Relaxed structures from a DFT study of the intrinsic stacking fault on (111) in a random diamond-cubic Si0.167Ge0.833 alloy

They can include metastable forms and reference structures, such as a clean host or a free molecule. Learned potentials proposed many of the starting structures, and made any amorphous part.

The alloy (Ge120Si24), relaxed in r2SCAN:
144
Lattice="11.953 -6.9011 0 0 13.8021 0 0 -2.3004 19.5569" pbc="T T T"
Ge 9.956 -5.724 0.43
Ge 4 -2.288 0.421
Si 7.975 -2.298 0.429
Si 11.942 -2.264 0.384
Ge 9.994 1.102 0.386
Ge 1.985 1.174 0.384
Ge 5.981 1.164 0.392
Ge 4.004 4.582 0.387
Ge 7.939 4.577 0.391
Ge 11.948 4.607 0.406
Ge 1.961 8.027 0.418
Ge 5.979 8.064 0.4
Si 9.925 -5.724 2.84
Ge 11.941 -2.287 2.798
Ge 5.978 1.103 2.849
Ge 9.977 1.131 2.84
Ge 1.977 1.159 2.833
Ge 3.99 4.604 2.841
Ge 7.969 4.598 2.841
Si 1.997 8.057 2.827
Ge 4.017 -2.281 2.874
Ge 7.942 -2.323 2.85
Ge 6.006 8.069 2.85
Ge 0 11.514 2.852
Si 7.988 -4.612 3.636
Ge 11.91 -4.602 3.622
Ge 1.986 5.781 3.628
Ge 9.951 5.799 3.645
Ge 0.034 9.188 3.643
Ge 3.965 9.19 3.637
Si 5.988 -1.164 3.694
Ge 9.945 -1.168 3.69
Ge 2 -1.142 3.666
Ge 3.985 2.29 3.658
Ge 7.976 2.284 3.652
Ge 5.986 5.761 3.666
Ge 7.973 -4.625 6.051
Ge 11.941 -4.585 6.074
Si 9.921 -1.153 6.104
Ge 2 -1.144 6.115
Si 6.012 -1.141 6.072
Ge 7.974 2.24 6.103
Ge 3.996 2.285 6.102
Ge 1.984 5.755 6.083
Ge 6.015 5.768 6.118
Ge 9.926 5.775 6.103
Ge 0.001 9.195 6.093
Ge 3.978 9.212 6.088
Ge 11.943 -6.885 6.921
Ge 5.987 -3.422 6.864
Ge 9.945 -3.429 6.897
Ge 4.032 -0.026 6.936
Si 7.965 -0.049 6.869
Ge 11.905 -0.023 6.894
Ge 1.995 3.445 6.895
Ge 5.993 3.444 6.905
Ge 9.953 3.449 6.896
Ge 3.99 6.908 6.915
Si 7.974 6.926 6.913
Ge 1.986 10.351 6.944
Ge 5.957 -3.438 9.323
Ge 7.949 -0.021 9.286
Ge 1.999 3.407 9.345
Ge 5.978 3.446 9.348
Ge 9.98 3.454 9.344
Ge 0 6.894 9.344
Ge 8.01 6.937 9.327
Si 1.994 10.367 9.345
Ge 9.958 -3.49 9.354
Ge 0.015 0.035 9.377
Si 3.953 0.002 9.353
Ge 3.984 6.914 9.364
Si 2.021 1.136 10.139
Ge 5.94 1.12 10.138
Ge 9.94 1.137 10.144
Ge 7.979 4.616 10.148
Si 9.979 -5.754 10.184
Ge 3.946 -2.281 10.15
Ge 7.961 -2.314 10.157
Ge 0.007 4.578 10.163
Ge 3.976 4.598 10.166
Ge 1.986 8.102 10.158
Ge 5.992 8.066 10.189
Ge 0.04 11.501 10.16
Si 9.957 -5.752 12.571
Ge 3.976 -2.343 12.636
Ge 7.931 -2.341 12.626
Ge 1.992 1.149 12.572
Ge 5.969 1.135 12.608
Ge 9.946 1.134 12.613
Ge -0.001 4.587 12.628
Ge 3.986 4.618 12.632
Ge 7.975 4.63 12.614
Ge 1.997 8.098 12.634
Si 5.994 8.091 12.621
Ge 0.041 11.492 12.635
Ge 11.921 -6.875 13.417
Si 5.962 -3.484 13.409
Ge 9.955 -3.498 13.426
Ge 3.971 -0.014 13.445
Ge 7.954 -0.027 13.447
Ge 5.986 3.449 13.435
Ge 9.969 3.451 13.424
Ge 0.006 6.899 13.441
Ge 4.027 6.946 13.422
Ge 7.98 6.959 13.413
Ge 1.999 3.443 13.476
Si 1.997 10.357 13.475
Ge 5.958 -3.452 15.836
Ge 11.951 -6.849 15.904
Ge 9.977 -3.497 15.904
Ge 3.931 0.025 15.915
Ge 7.958 -0.016 15.912
Si 1.993 3.415 15.908
Ge 5.975 3.445 15.904
Ge 9.974 3.449 15.887
Ge 0.014 6.88 15.908
Ge 3.988 6.906 15.891
Ge 8.013 6.934 15.892
Si 1.982 10.36 15.863
Si 9.969 -5.751 16.733
Ge 3.943 -2.311 16.676
Ge 7.967 -2.335 16.704
Ge 9.964 1.139 16.712
Si 1.972 1.191 16.703
Ge 0.038 4.56 16.737
Ge 3.949 4.583 16.696
Ge 7.978 4.614 16.701
Ge 1.996 8.095 16.699
Ge 5.991 8.058 16.711
Ge 0.028 11.514 16.685
Ge 5.96 1.138 16.752
Ge 3.98 -2.292 19.127
Ge 1.955 1.19 19.118
Ge 3.981 4.601 19.148
Ge 7.973 4.601 19.147
Ge 11.946 4.612 19.14
Ge 6.017 -5.721 19.162
Ge 9.958 -5.704 19.15
Ge 7.968 -2.343 19.158
Si 5.971 1.138 19.157
Ge 9.958 1.125 19.156
Si 0.011 4.563 19.153
Ge 1.998 8.049 19.155

The alloy (Ge120Si24), relaxed in r2SCAN:
144
Lattice="11.953 -6.9011 0 0 13.8021 0 1.9922 1.1502 19.557" pbc="T T T"
Si 7.973 -2.302 0.423
Si 11.939 -2.267 0.38
Ge 9.994 1.103 0.384
Ge 1.981 1.173 0.381
Ge 5.976 1.164 0.388
Ge 4.004 4.579 0.389
Ge 7.938 4.571 0.395
Ge 11.946 4.602 0.411
Ge 1.962 8.024 0.422
Ge 5.979 8.061 0.404
Ge 9.954 8.075 0.43
Ge 3.999 11.512 0.421
Ge 7.94 -2.326 2.845
Ge 11.939 -2.289 2.795
Ge 5.976 1.102 2.846
Ge 9.978 1.132 2.839
Ge 1.976 1.159 2.83
Ge 3.991 4.604 2.841
Ge 7.97 4.596 2.843
Si 1.998 8.057 2.83
Si 9.925 8.077 2.841
Ge 11.953 4.611 2.856
Ge 6.006 8.068 2.854
Ge 4.017 11.521 2.873
Ge 11.91 -4.601 3.622
Ge 7.975 2.284 3.649
Ge 11.988 2.288 3.646
Ge 1.986 5.781 3.626
Ge 9.952 5.8 3.649
Ge 3.967 9.192 3.64
Si 7.988 9.191 3.637
Si 5.989 -1.164 3.692
Ge 9.944 -1.166 3.686
Ge 3.985 2.292 3.654
Ge 5.988 5.76 3.667
Ge 2.001 12.661 3.667
Ge 11.943 -4.582 6.074
Si 6.014 -1.139 6.071
Si 9.92 -1.15 6.101
Ge 7.973 2.242 6.097
Ge 3.997 2.29 6.097
Ge 11.957 2.298 6.095
Ge 1.983 5.756 6.083
Ge 6.02 5.767 6.12
Ge 9.929 5.778 6.108
Ge 3.982 9.217 6.091
Ge 7.974 9.18 6.052
Ge 2.002 12.662 6.119
Ge 9.946 -3.427 6.895
Ge 4.035 -0.019 6.929
Si 7.964 -0.045 6.867
Ge 11.903 -0.021 6.889
Ge 1.997 3.444 6.898
Ge 5.994 3.441 6.908
Ge 9.95 3.448 6.892
Ge 3.992 6.908 6.905
Si 7.975 6.928 6.917
Ge 11.946 6.922 6.926
Ge 5.991 10.383 6.872
Ge 1.989 10.353 6.951
Si 3.956 0.007 9.342
Ge 7.946 -0.015 9.283
Ge 11.951 -0.007 9.338
Ge 2.002 3.405 9.349
Ge 9.974 3.449 9.338
Ge 3.987 6.912 9.35
Ge 8.009 6.936 9.332
Ge 5.96 10.366 9.335
Ge 9.957 -3.49 9.351
Ge 5.978 3.441 9.353
Ge 11.969 6.938 9.385
Si 1.995 10.365 9.356
Si 2.03 1.132 10.149
Ge 9.938 1.135 10.148
Ge 7.978 4.613 10.148
Ge 11.982 4.596 10.148
Ge 3.948 11.535 10.144
Ge 7.968 -2.303 10.156
Ge 11.959 -2.321 10.151
Ge 5.936 1.117 10.157
Ge 3.979 4.602 10.161
Ge 1.99 8.089 10.15
Ge 5.986 8.061 10.193
Si 9.977 8.052 10.19
Ge 7.972 -2.281 12.623
Ge 11.959 -2.315 12.61
Ge 2.035 1.13 12.59
Ge 5.969 1.105 12.641
Ge 9.915 1.122 12.622
Ge 3.992 4.614 12.623
Ge 7.962 4.618 12.613
Ge 11.943 4.595 12.615
Ge 2 8.055 12.622
Si 5.985 8.063 12.625
Si 9.954 8.06 12.581
Ge 3.981 11.534 12.624
Ge 9.967 -3.479 13.422
Si 7.954 -0.015 13.429
Ge 11.948 -0.009 13.443
Ge 2.005 3.446 13.444
Ge 5.977 3.441 13.442
Ge 9.944 3.441 13.438
Ge 7.975 6.944 13.413
Ge 11.929 6.925 13.396
Ge 5.976 10.336 13.42
Si 3.985 -0.007 13.465
Ge 4.023 6.924 13.469
Ge 1.993 10.36 13.45
Ge 7.952 0.001 15.849
Ge 10.001 -3.437 15.896
Si 3.971 0.005 15.856
Ge 11.97 -0.038 15.914
Ge 9.952 3.437 15.905
Ge 1.998 3.491 15.92
Ge 5.929 3.475 15.913
Si 3.99 6.876 15.904
Ge 7.968 6.907 15.892
Ge 11.962 6.908 15.869
Ge 2.006 10.334 15.913
Ge 5.971 10.347 15.89
Ge 7.98 -2.3 16.701
Si 11.96 -2.303 16.723
Ge 5.932 1.139 16.675
Ge 9.959 1.121 16.712
Ge 2.019 1.154 16.689
Si 3.969 4.646 16.698
Ge 7.955 4.596 16.742
Ge 11.955 4.596 16.704
Ge 2.033 8.014 16.742
Ge 5.943 8.032 16.706
Ge 9.971 8.057 16.713
Ge 3.988 11.545 16.701
Ge 11.948 -2.256 19.143
Ge 1.982 1.154 19.143
Ge 5.967 1.156 19.126
Ge 3.948 4.642 19.115
Ge 11.949 4.579 19.15
Ge 8.007 -2.275 19.155
Ge 9.959 1.11 19.163
Si 7.963 4.591 19.15
Si 2.005 8.014 19.156
Ge 5.975 8.048 19.155
Ge 9.964 8.044 19.157
Ge 3.99 11.498 19.157

The alloy (Ge120Si24), relaxed in r2SCAN:
144
Lattice="11.953 -6.9011 0 0 13.8021 0 -1.9922 1.1502 19.5569" pbc="T T T"
Ge 9.959 -5.728 0.431
Ge 4.001 -2.291 0.421
Si 7.977 -2.301 0.426
Ge 9.996 1.103 0.385
Ge 1.986 1.171 0.384
Ge 5.978 1.162 0.389
Si -0.01 4.634 0.38
Ge 4.007 4.579 0.388
Ge 7.941 4.571 0.393
Ge 1.964 8.027 0.418
Ge 5.982 8.061 0.402
Ge -0.005 11.503 0.412
Si 9.927 -5.725 2.841
Ge 7.942 -2.326 2.848
Ge 5.976 1.102 2.847
Ge 9.978 1.131 2.84
Ge 1.978 1.158 2.833
Ge -0.012 4.612 2.795
Ge 3.992 4.604 2.841
Ge 7.97 4.596 2.842
Si 1.999 8.057 2.827
Ge 4.017 -2.281 2.873
Ge 6.006 8.069 2.853
Ge 0 11.512 2.856
Si 7.988 -4.612 3.637
Ge -0.043 2.301 3.62
Ge 7.974 2.284 3.65
Ge 1.986 5.781 3.626
Ge 9.95 5.8 3.647
Ge 0.034 9.189 3.645
Ge 3.964 9.192 3.64
Si 5.987 -1.163 3.693
Ge 9.944 -1.167 3.687
Ge 2 -1.142 3.667
Ge 3.984 2.293 3.657
Ge 5.988 5.761 3.668
Si 9.918 -1.152 6.102
Ge 1.998 -1.141 6.117
Si 6.01 -1.137 6.072
Ge 7.972 2.243 6.099
Ge -0.013 2.32 6.07
Ge 3.992 2.291 6.1
Ge 1.982 5.755 6.083
Ge 6.017 5.77 6.121
Ge 9.924 5.778 6.104
Ge 0 9.198 6.094
Ge 3.975 9.217 6.091
Ge 7.973 9.179 6.052
Ge 5.988 -3.42 6.863
Ge 9.946 -3.43 6.897
Ge -0.011 0.021 6.917
Ge 4.03 -0.019 6.93
Si 7.964 -0.045 6.868
Ge 1.992 3.443 6.903
Ge 5.993 3.444 6.904
Ge 9.951 3.45 6.894
Ge -0.05 6.879 6.887
Ge 3.989 6.909 6.909
Si 7.976 6.928 6.92
Ge 1.983 10.354 6.954
Ge 5.961 -3.437 9.322
Si 3.95 0.007 9.345
Ge 7.951 -0.016 9.285
Ge 5.979 3.441 9.347
Ge 9.978 3.453 9.342
Ge -0.001 6.894 9.334
Ge 8.015 6.936 9.338
Ge 9.962 -3.493 9.354
Ge 0.013 0.039 9.372
Ge 1.996 3.403 9.357
Ge 3.985 6.912 9.355
Si 1.991 10.368 9.36
Ge 3.952 -2.272 10.136
Ge 7.968 -2.31 10.144
Ge 5.937 1.116 10.144
Ge 9.945 1.137 10.146
Ge 7.978 4.611 10.15
Si 9.986 -5.753 10.203
Si 2.017 1.127 10.155
Ge 0.003 4.585 10.162
Ge 3.979 4.597 10.158
Ge 1.984 8.092 10.154
Ge 5.99 8.064 10.185
Ge 0.029 11.511 10.158
Si 9.991 -5.764 12.602
Ge 3.989 -2.272 12.613
Ge 7.976 -2.321 12.605
Ge 1.984 1.112 12.6
Ge 5.941 1.117 12.62
Ge 9.953 1.142 12.618
Ge -0.001 4.593 12.625
Ge 3.985 4.606 12.62
Ge 7.963 4.612 12.615
Ge 1.994 8.066 12.626
Si 5.995 8.063 12.614
Ge -0.006 11.547 12.631
Ge 9.966 -3.491 13.434
Si -0.026 0.024 13.435
Si 3.967 -0.006 13.42
Ge 1.995 3.438 13.441
Ge 5.972 3.438 13.436
Ge 9.961 3.454 13.437
Ge 4.026 6.925 13.426
Ge 7.984 6.942 13.402
Ge 5.979 10.33 13.425
Ge 1.992 10.379 13.443
Ge 7.96 -0.021 13.45
Ge 0 6.896 13.481
Si -0.015 0.013 15.837
Ge 3.966 0.003 15.843
Ge 6.014 -3.432 15.899
Ge 9.964 -3.415 15.914
Ge 7.984 -0.041 15.919
Ge 5.97 3.435 15.904
Ge 9.975 3.43 15.905
Ge 1.945 3.472 15.912
Si -0.002 6.87 15.912
Ge 3.987 6.903 15.899
Ge 7.985 6.909 15.874
Ge 1.989 10.354 15.904
Ge 9.992 -5.747 16.695
Ge 3.996 -2.294 16.708
Si 7.976 -2.305 16.724
Ge 1.946 1.138 16.671
Ge 5.973 1.121 16.712
Ge 9.999 1.113 16.746
Si -0.017 4.64 16.699
Ge 3.972 4.592 16.744
Ge 7.973 4.595 16.701
Ge 1.957 8.031 16.701
Ge 5.989 8.059 16.713
Ge -0.001 11.551 16.693
Ge 9.956 -5.747 19.147
Ge 7.967 -2.257 19.144
Ge 1.984 1.154 19.123
Ge -0.035 4.639 19.116
Ge 7.967 4.578 19.149
Ge 4.026 -2.273 19.16
Ge 5.976 1.109 19.163
Si 9.974 1.114 19.158
Si 3.981 4.588 19.151
Ge 1.991 8.047 19.152
Ge 5.984 8.045 19.156
Ge 0.005 11.502 19.152

The alloy (Ge120Si24), relaxed in r2SCAN:
144
Lattice="11.953 -6.9011 0 0 13.8021 0 1.9922 1.1502 19.5571" pbc="T T T"
Si 7.974 -2.3 0.419
Si 11.939 -2.268 0.388
Ge 9.999 1.11 0.395
Ge 1.978 1.168 0.391
Ge 5.984 1.169 0.405
Ge 4.004 4.576 0.388
Ge 7.943 4.573 0.391
Ge 11.948 4.602 0.418
Ge 1.959 8.022 0.427
Ge 5.98 8.064 0.421
Ge 9.952 8.078 0.437
Ge 3.997 11.509 0.417
Ge 7.941 -2.327 2.843
Ge 11.938 -2.291 2.801
Ge 9.978 1.136 2.849
Ge 1.971 1.156 2.84
Ge 3.989 4.601 2.842
Ge 7.972 4.596 2.841
Si 1.996 8.053 2.836
Si 9.922 8.08 2.847
Ge 5.979 1.105 2.86
Ge 11.952 4.61 2.862
Ge 6.007 8.069 2.868
Ge 4.014 11.518 2.872
Ge 11.906 -4.602 3.631
Ge 1.984 5.776 3.631
Ge 9.95 5.8 3.65
Ge 3.962 9.19 3.645
Si 7.987 9.193 3.647
Si 5.987 -1.167 3.691
Ge 9.941 -1.168 3.687
Ge 3.981 2.29 3.66
Ge 7.975 2.287 3.661
Ge 11.988 2.288 3.654
Ge 5.987 5.756 3.667
Ge 1.999 12.657 3.673
Ge 11.937 -4.583 6.083
Si 9.919 -1.152 6.102
Si 6.012 -1.142 6.072
Ge 7.975 2.246 6.11
Ge 3.994 2.289 6.104
Ge 11.956 2.297 6.102
Ge 1.983 5.75 6.087
Ge 6.018 5.765 6.121
Ge 9.925 5.778 6.108
Ge 3.978 9.214 6.095
Ge 7.973 9.181 6.062
Ge 1.999 12.658 6.124
Ge 9.944 -3.425 6.909
Ge 4.034 -0.021 6.932
Si 7.965 -0.045 6.868
Ge 11.904 -0.023 6.888
Ge 1.994 3.44 6.908
Ge 5.992 3.443 6.915
Ge 9.955 3.453 6.904
Ge 3.992 6.906 6.908
Si 7.974 6.928 6.919
Ge 11.942 6.92 6.927
Ge 5.987 10.383 6.876
Ge 1.989 10.351 6.96
Si 3.956 0.004 9.347
Ge 7.951 -0.014 9.285
Ge 11.953 -0.006 9.334
Ge 8.01 6.937 9.334
Ge 5.959 10.365 9.339
Ge 9.957 -3.486 9.368
Ge 1.998 3.4 9.361
Ge 5.977 3.444 9.36
Ge 9.983 3.46 9.353
Ge 3.988 6.91 9.353
Ge 11.966 6.937 9.383
Si 1.998 10.364 9.366
Ge 5.94 1.117 10.146
Ge 9.945 1.142 10.14
Ge 7.961 -2.301 10.159
Ge 11.961 -2.315 10.158
Si 2.023 1.121 10.153
Ge 3.973 4.601 10.164
Ge 7.978 4.616 10.15
Ge 11.995 4.605 10.166
Si 9.977 8.049 10.193
Ge 1.989 8.084 10.151
Ge 5.987 8.059 10.188
Ge 3.95 11.533 10.153
Ge 7.929 -2.293 12.608
Ge 11.95 -2.31 12.599
Ge 1.994 1.106 12.574
Ge 5.98 1.109 12.604
Ge 9.964 1.151 12.591
Ge 3.98 4.602 12.609
Ge 7.972 4.621 12.596
Ge 11.999 4.629 12.622
Ge 2.004 8.046 12.604
Si 5.983 8.055 12.599
Si 9.948 8.058 12.562
Ge 3.983 11.535 12.619
Ge 11.924 -4.629 13.384
Si 5.967 -1.156 13.413
Ge 9.951 -1.157 13.415
Ge 3.981 2.288 13.414
Ge 7.967 2.306 13.409
Ge 11.965 2.307 13.421
Ge 5.971 5.785 13.415
Ge 9.972 5.794 13.394
Ge 4.018 9.198 13.401
Ge 7.965 9.172 13.38
Si 2.011 12.656 13.449
Ge 1.984 5.742 13.471
Ge 5.973 -1.148 15.836
Si 1.996 12.665 15.839
Ge 11.957 -4.567 15.864
Ge 10.012 -1.17 15.879
Ge 3.967 2.337 15.883
Ge 7.975 2.3 15.876
Ge 11.972 2.287 15.887
Si 1.984 5.718 15.907
Ge 5.928 5.737 15.891
Ge 9.964 5.763 15.868
Ge 3.971 9.193 15.872
Ge 7.967 9.192 15.856
Ge 7.982 -2.298 16.684
Si 11.991 -2.292 16.691
Ge 1.983 1.128 16.675
Ge 9.971 1.139 16.705
Ge 5.967 1.16 16.68
Si 3.935 4.616 16.683
Ge 7.96 4.604 16.724
Ge 11.993 4.617 16.667
Ge 2 7.994 16.728
Ge 5.97 8.053 16.703
Ge 9.971 8.068 16.696
Ge 3.954 11.518 16.673
Ge 11.953 -2.256 19.136
Ge 1.974 1.152 19.147
Ge 5.975 1.162 19.142
Ge 3.943 4.633 19.118
Ge 11.958 4.582 19.138
Ge 8.005 -2.279 19.156
Ge 9.966 1.117 19.172
Si 7.968 4.59 19.151
Si 2.001 8.012 19.161
Ge 5.979 8.052 19.166
Ge 9.961 8.051 19.158
Ge 3.983 11.493 19.151

The alloy (Ge120Si24), relaxed in r2SCAN:
144
Lattice="11.953 -6.9011 0 0 13.8021 0 -1.9922 1.1502 19.5565" pbc="T T T"
Ge 9.948 -5.721 0.446
Ge 4.001 -2.292 0.43
Si 7.971 -2.3 0.421
Ge 9.995 1.107 0.403
Ge 1.985 1.168 0.397
Ge 5.982 1.165 0.396
Si -0.011 4.631 0.376
Ge 4.007 4.575 0.397
Ge 7.937 4.572 0.393
Ge 1.965 8.022 0.426
Ge 5.978 8.066 0.409
Ge -0.003 11.503 0.407
Ge 7.94 -2.327 2.845
Ge 1.979 1.157 2.845
Ge -0.011 4.608 2.792
Ge 3.992 4.602 2.848
Ge 7.97 4.596 2.843
Si 2.001 8.053 2.835
Si 9.923 -5.721 2.853
Ge 4.018 -2.283 2.88
Ge 5.98 1.104 2.854
Ge 9.977 1.134 2.854
Ge 6.007 8.071 2.86
Ge 0.002 11.51 2.854
Si 7.987 -4.609 3.647
Ge -0.042 2.299 3.63
Ge 1.986 5.776 3.631
Ge 9.953 5.798 3.647
Ge 3.967 9.19 3.647
Si 5.99 -1.164 3.694
Ge 9.946 -1.171 3.685
Ge 2.001 -1.146 3.674
Ge 3.987 2.291 3.665
Ge 7.976 2.287 3.661
Ge 5.989 5.76 3.67
Ge 0.039 9.188 3.65
Si 9.92 -1.154 6.1
Ge 1.999 -1.144 6.125
Si 6.013 -1.14 6.073
Ge 7.974 2.246 6.109
Ge -0.013 2.319 6.081
Ge 3.995 2.29 6.108
Ge 1.983 5.75 6.088
Ge 6.018 5.767 6.123
Ge 9.927 5.776 6.106
Ge 0.004 9.198 6.1
Ge 3.979 9.214 6.097
Ge 7.972 9.181 6.062
Ge 5.986 -3.418 6.875
Ge 9.944 -3.426 6.906
Ge -0.013 0.02 6.926
Ge 4.032 -0.021 6.933
Si 7.966 -0.045 6.865
Ge 1.993 3.441 6.912
Ge 5.992 3.445 6.918
Ge 9.954 3.452 6.903
Ge -0.05 6.878 6.888
Ge 3.99 6.906 6.912
Si 7.974 6.927 6.919
Ge 1.988 10.351 6.96
Ge 5.956 -3.435 9.336
Si 3.953 0.005 9.347
Ge 7.95 -0.014 9.28
Ge -0.003 6.894 9.335
Ge 8.007 6.936 9.334
Ge 9.954 -3.487 9.365
Ge 0.008 0.037 9.383
Ge 1.992 3.401 9.366
Ge 5.974 3.444 9.363
Ge 9.98 3.457 9.352
Ge 3.984 6.911 9.358
Si 1.996 10.365 9.365
Ge 5.94 1.115 10.143
Ge 9.943 1.139 10.141
Si 9.973 -5.751 10.194
Ge 3.949 -2.268 10.152
Ge 7.961 -2.3 10.152
Si 2.019 1.121 10.153
Ge 0.001 4.587 10.164
Ge 3.971 4.6 10.167
Ge 7.978 4.615 10.153
Ge 1.986 8.086 10.155
Ge 5.988 8.062 10.186
Ge 0.04 11.506 10.162
Si 9.945 -5.741 12.564
Ge 3.987 -2.265 12.618
Ge 7.93 -2.291 12.599
Ge 1.994 1.105 12.573
Ge 5.984 1.105 12.601
Ge 9.962 1.147 12.592
Ge -0.009 4.592 12.608
Ge 3.98 4.599 12.612
Ge 7.975 4.619 12.6
Ge 2.002 8.048 12.609
Si 5.985 8.061 12.595
Ge 0.046 11.531 12.616
Si 5.975 -1.158 13.414
Ge 9.942 -1.157 13.432
Si 2.011 -1.149 13.446
Ge -0.03 2.269 13.385
Ge 3.986 2.281 13.409
Ge 7.969 2.3 13.414
Ge 5.972 5.791 13.404
Ge 9.977 5.797 13.392
Ge 0.003 9.212 13.418
Ge 4.02 9.202 13.396
Ge 7.965 9.183 13.386
Ge 1.982 5.741 13.47
Ge 6.009 -1.172 15.838
Si 2.003 -1.147 15.836
Ge 7.969 -4.562 15.867
Ge 9.963 -1.183 15.906
Ge 0.003 2.331 15.864
Ge 3.98 2.291 15.875
Ge 7.977 2.291 15.882
Si 1.954 5.727 15.902
Ge 5.956 5.761 15.875
Ge 9.975 5.775 15.864
Ge -0.002 9.195 15.883
Ge 3.975 9.196 15.866
Ge 9.959 -5.721 16.699
Ge 3.97 -2.281 16.669
Si 7.97 -2.297 16.695
Ge 1.984 1.115 16.665
Ge 5.981 1.132 16.695
Ge 9.967 1.135 16.743
Si 0.014 4.61 16.679
Ge 3.94 4.606 16.717
Ge 7.971 4.607 16.683
Ge 1.987 8.007 16.685
Ge 5.982 8.07 16.697
Ge 0.043 11.521 16.676
Ge 4.018 -2.273 19.146
Ge 7.96 -2.256 19.137
Ge 1.988 1.155 19.133
Ge -0.029 4.629 19.115
Si 3.977 4.588 19.147
Ge 7.966 4.577 19.149
Ge 9.944 -5.737 19.163
Ge 5.982 1.112 19.165
Si 9.969 1.117 19.17
Ge 1.995 8.043 19.154
Ge 5.978 8.05 19.159
Ge 0.013 11.495 19.153

The alloy (Ge120Si24), relaxed in r2SCAN:
144
Lattice="11.953 -6.9011 0 0 13.8021 0 0 -2.3004 19.5566" pbc="T T T"
Ge 9.952 -5.722 0.437
Ge 3.997 -2.288 0.416
Si 7.973 -2.296 0.431
Si 11.944 -2.269 0.378
Ge 9.997 1.102 0.396
Ge 1.983 1.169 0.408
Ge 5.982 1.164 0.402
Ge 4.004 4.574 0.38
Ge 7.939 4.575 0.395
Ge 11.949 4.605 0.403
Ge 1.961 8.016 0.44
Ge 5.978 8.061 0.414
Si 9.923 -5.721 2.847
Ge 11.942 -2.288 2.795
Ge 9.978 1.133 2.849
Ge 3.989 4.604 2.837
Ge 7.969 4.599 2.844
Si 1.998 8.052 2.843
Ge 4.015 -2.279 2.871
Ge 7.942 -2.322 2.852
Ge 5.979 1.105 2.858
Ge 1.976 1.158 2.852
Ge 6.006 8.069 2.862
Ge 0.001 11.514 2.851
Si 7.986 -4.607 3.645
Ge 11.908 -4.597 3.629
Ge 1.986 5.777 3.635
Ge 9.952 5.802 3.646
Ge 3.965 9.194 3.644
Si 5.987 -1.163 3.696
Ge 9.946 -1.167 3.69
Ge 2 -1.144 3.674
Ge 3.986 2.295 3.663
Ge 7.977 2.289 3.659
Ge 5.985 5.759 3.669
Ge 0.035 9.192 3.65
Ge 7.972 -4.62 6.06
Ge 11.938 -4.579 6.081
Si 9.921 -1.152 6.104
Ge 1.999 -1.144 6.122
Si 6.012 -1.139 6.075
Ge 7.975 2.246 6.109
Ge 3.996 2.292 6.107
Ge 1.983 5.75 6.09
Ge 6.016 5.766 6.121
Ge 9.927 5.777 6.104
Ge 0.003 9.199 6.101
Ge 3.979 9.216 6.096
Ge 11.942 -6.882 6.921
Ge 5.986 -3.419 6.877
Ge 9.943 -3.426 6.908
Ge 4.032 -0.021 6.931
Si 7.966 -0.046 6.869
Ge 11.904 -0.025 6.893
Ge 1.993 3.439 6.911
Ge 5.993 3.443 6.918
Ge 9.955 3.452 6.904
Ge 3.991 6.905 6.912
Si 7.974 6.926 6.914
Ge 1.988 10.35 6.96
Ge 5.956 -3.436 9.338
Si 3.953 0.003 9.345
Ge 7.95 -0.017 9.286
Ge 11.951 -0.011 9.341
Ge 8.009 6.934 9.329
Ge 9.954 -3.488 9.366
Ge 0.012 0.034 9.375
Ge 1.995 3.397 9.364
Ge 5.978 3.442 9.363
Ge 9.983 3.456 9.353
Ge 3.986 6.906 9.358
Si 1.996 10.363 9.365
Si 2.019 1.119 10.148
Ge 5.938 1.115 10.144
Ge 9.944 1.139 10.144
Si 9.977 -5.755 10.182
Ge 3.947 -2.268 10.155
Ge 7.959 -2.303 10.162
Ge 0.004 4.58 10.167
Ge 3.973 4.595 10.17
Ge 7.981 4.615 10.152
Ge 1.988 8.085 10.151
Ge 5.989 8.06 10.182
Ge 0.041 11.508 10.165
Si 9.95 -5.743 12.549
Ge 3.982 -2.263 12.623
Ge 7.929 -2.294 12.612
Ge 11.947 -2.318 12.613
Ge 1.992 1.104 12.567
Ge 5.979 1.106 12.601
Ge 9.961 1.15 12.595
Ge 3.982 4.595 12.617
Ge 7.976 4.623 12.599
Ge 2.004 8.05 12.602
Si 5.988 8.06 12.59
Ge 0.045 11.537 12.621
Ge 7.975 -4.633 13.378
Ge 11.923 -4.644 13.393
Si 5.969 -1.154 13.418
Ge 9.949 -1.159 13.425
Ge 3.978 2.274 13.419
Ge 7.96 2.305 13.41
Ge 5.974 5.793 13.401
Ge 9.975 5.806 13.397
Ge 0.008 9.217 13.414
Ge 4.024 9.2 13.394
Si 2.008 -1.14 13.454
Ge 1.983 5.744 13.462
Ge 5.973 -1.155 15.842
Si 1.99 -1.109 15.849
Ge 8.015 -4.628 15.856
Ge 9.979 -1.162 15.89
Ge 0 2.255 15.879
Ge 3.935 2.272 15.891
Ge 7.957 2.305 15.877
Si 1.981 5.742 15.888
Ge 5.96 5.759 15.87
Ge 9.969 5.807 15.874
Ge 0.009 9.213 15.878
Ge 3.988 9.201 15.864
Si 9.971 -5.739 16.71
Ge 3.945 -2.275 16.66
Ge 7.971 -2.32 16.689
Si 1.972 1.113 16.675
Ge 5.962 1.143 16.725
Ge 9.963 1.154 16.695
Ge 0.038 4.584 16.722
Ge 3.945 4.606 16.682
Ge 7.975 4.62 16.685
Ge 1.998 8.014 16.687
Ge 5.996 8.065 16.701
Ge 0.031 11.543 16.672
Ge 9.954 -5.7 19.147
Ge 3.977 -2.282 19.13
Ge 1.954 1.171 19.112
Ge 11.945 4.619 19.145
Ge 6.017 -5.726 19.167
Ge 7.97 -2.338 19.162
Si 5.975 1.133 19.151
Ge 9.958 1.125 19.156
Si 0.013 4.564 19.157
Ge 3.981 4.6 19.153
Ge 7.97 4.601 19.15
Ge 1.998 8.031 19.16
